Relaxed structures: In0.25Al0.75N/GaN on In0.1875Ga0.8125N(10−10)

Each layer is strained to the substrate's lattice, and an alloy is one quasirandom cell.

Bulk In0.25Al0.75N, strained in its (10-10) plane (12 Al, 4 In and 16 N atoms), relaxed in r2SCAN+rVV10:
32
Lattice="10.562 0 0 0 6.5 0 0 -3.25 5.4931" pbc="T T T"
N 5.908 1.507 0.851
Al 3.95 1.606 0.893
Al 9.248 1.627 0.9
N 0.581 1.754 0.857
N 0.632 4.743 0.872
Al 3.907 4.894 0.91
Al 9.309 4.855 0.914
N 5.803 5.014 0.984
N 3.407 0.014 1.696
In 1.297 0.012 1.814
Al 6.623 -0.01 1.798
N 8.626 -0.015 1.8
Al 1.301 3.241 1.811
N 3.287 3.241 1.808
N 8.76 3.249 1.83
In 6.596 3.266 1.829
N 6.147 -0.122 3.612
In 3.996 -0.018 3.709
Al 9.241 -0.029 3.672
N 0.699 3.255 3.669
Al 3.834 3.269 3.69
Al 9.339 3.257 3.662
N 0.604 -0.018 3.813
N 5.743 3.409 3.752
Al 6.628 -1.656 4.579
N 8.595 -1.664 4.565
Al 1.266 -1.625 4.596
Al 1.259 1.615 4.589
N 8.813 1.637 4.559
N 3.193 1.736 4.636
In 6.666 1.69 4.566
N 3.171 -1.735 4.655

A superlattice of the two layers (24 Al, 32 Ga, 8 In and 64 N atoms), relaxed in r2SCAN:
128
Lattice="10.562 0 0 0 6.5 0 0 0 21.8706" pbc="T T T"
N 5.876 5.013 0.845
N 5.887 1.491 0.906
Al 3.968 1.633 0.895
N 0.594 1.773 0.896
N 0.593 4.724 0.888
Al 3.966 4.869 0.88
Al 9.262 4.853 0.941
Al 9.259 1.641 0.951
N 3.413 6.498 1.63
Al 1.313 3.252 1.833
N 3.302 3.253 1.812
In 6.608 3.278 1.798
In 1.297 6.496 1.8
Al 6.646 6.472 1.768
N 8.639 6.493 1.821
N 8.76 3.25 1.867
N 6.145 6.353 3.578
N 0.708 3.258 3.682
Al 3.851 3.271 3.686
Al 9.345 3.259 3.678
N 5.759 3.406 3.731
In 3.994 6.479 3.665
Al 9.256 6.472 3.68
N 0.622 6.482 3.813
In 6.667 1.668 4.541
Al 1.274 1.617 4.588
N 8.818 1.634 4.556
N 3.21 1.731 4.618
N 3.184 4.769 4.642
Al 6.637 4.839 4.569
N 8.604 4.839 4.564
Al 1.279 4.874 4.6
N 5.916 4.76 6.335
N 0.643 1.498 6.363
Al 3.919 1.642 6.389
Al 9.315 1.606 6.393
Al 3.959 4.856 6.373
Al 9.255 4.878 6.382
N 0.592 4.999 6.353
N 5.817 1.753 6.466
N 3.41 3.262 7.174
In 6.599 0.01 7.343
N 8.761 0 7.29
Al 6.63 3.241 7.277
N 8.637 3.236 7.27
In 1.299 3.26 7.328
Al 1.312 6.491 7.293
N 3.301 6.49 7.285
N 0.696 0.006 9.135
Al 9.339 0.009 9.107
N 6.143 3.135 9.088
Al 9.244 3.224 9.134
Al 3.85 0.019 9.161
In 3.998 3.234 9.192
N 5.754 0.149 9.289
N 0.606 3.233 9.35
N 8.586 1.585 9.97
N 8.801 4.894 9.967
N 3.162 1.502 10.101
Al 1.268 1.594 10.088
Al 6.635 1.619 10.069
Al 1.264 4.898 10.083
In 6.663 4.914 10.108
N 3.191 5 10.091
N 0.643 1.605 11.874
Ga 3.948 1.601 11.891
N 5.959 1.646 11.859
Ga 9.229 1.615 11.851
N 0.692 4.891 11.888
Ga 3.899 4.904 11.926
Ga 9.289 4.88 11.874
N 5.865 4.877 12.064
N 8.576 3.254 12.747
Ga 1.313 0.011 12.8
N 3.286 0.019 12.831
Ga 6.58 0.026 12.827
Ga 1.308 3.238 12.77
N 3.287 3.237 12.775
Ga 6.585 3.241 12.829
N 8.568 6.495 12.76
N 0.644 0.001 14.63
Ga 3.954 0.006 14.649
Ga 9.231 0.001 14.611
N 0.651 3.248 14.615
Ga 3.949 3.247 14.621
Ga 9.235 3.25 14.604
N 5.934 0.018 14.663
N 5.93 3.239 14.659
Ga 1.309 1.624 15.514
N 3.286 1.631 15.522
Ga 6.598 1.631 15.543
N 8.577 1.627 15.507
Ga 1.31 4.876 15.509
N 3.291 4.873 15.514
Ga 6.593 4.874 15.521
N 8.573 4.873 15.505
N 0.652 4.879 17.349
N 0.652 1.621 17.352
Ga 3.953 1.626 17.356
N 5.933 1.63 17.368
Ga 9.239 1.626 17.354
Ga 3.954 4.876 17.353
N 5.935 4.873 17.358
Ga 9.236 4.875 17.352
Ga 1.312 0 18.25
N 3.291 0 18.245
Ga 6.599 0.002 18.228
Ga 1.315 3.25 18.222
N 3.296 3.252 18.236
Ga 6.597 3.25 18.249
N 8.583 0 18.257
N 8.575 3.25 18.251
N 5.936 0.005 20.041
N 0.651 3.247 20.039
N 0.663 0.001 20.102
Ga 3.951 0.001 20.088
Ga 9.241 0.001 20.11
N 5.946 3.247 20.09
Ga 9.236 3.247 20.097
Ga 3.959 3.25 20.07
Ga 6.603 4.898 20.931
N 3.309 1.641 20.988
Ga 6.599 1.602 20.958
N 8.587 1.628 21.036
Ga 1.319 1.656 20.959
Ga 1.317 4.843 20.954
N 3.302 4.86 20.98
N 8.589 4.87 21.029
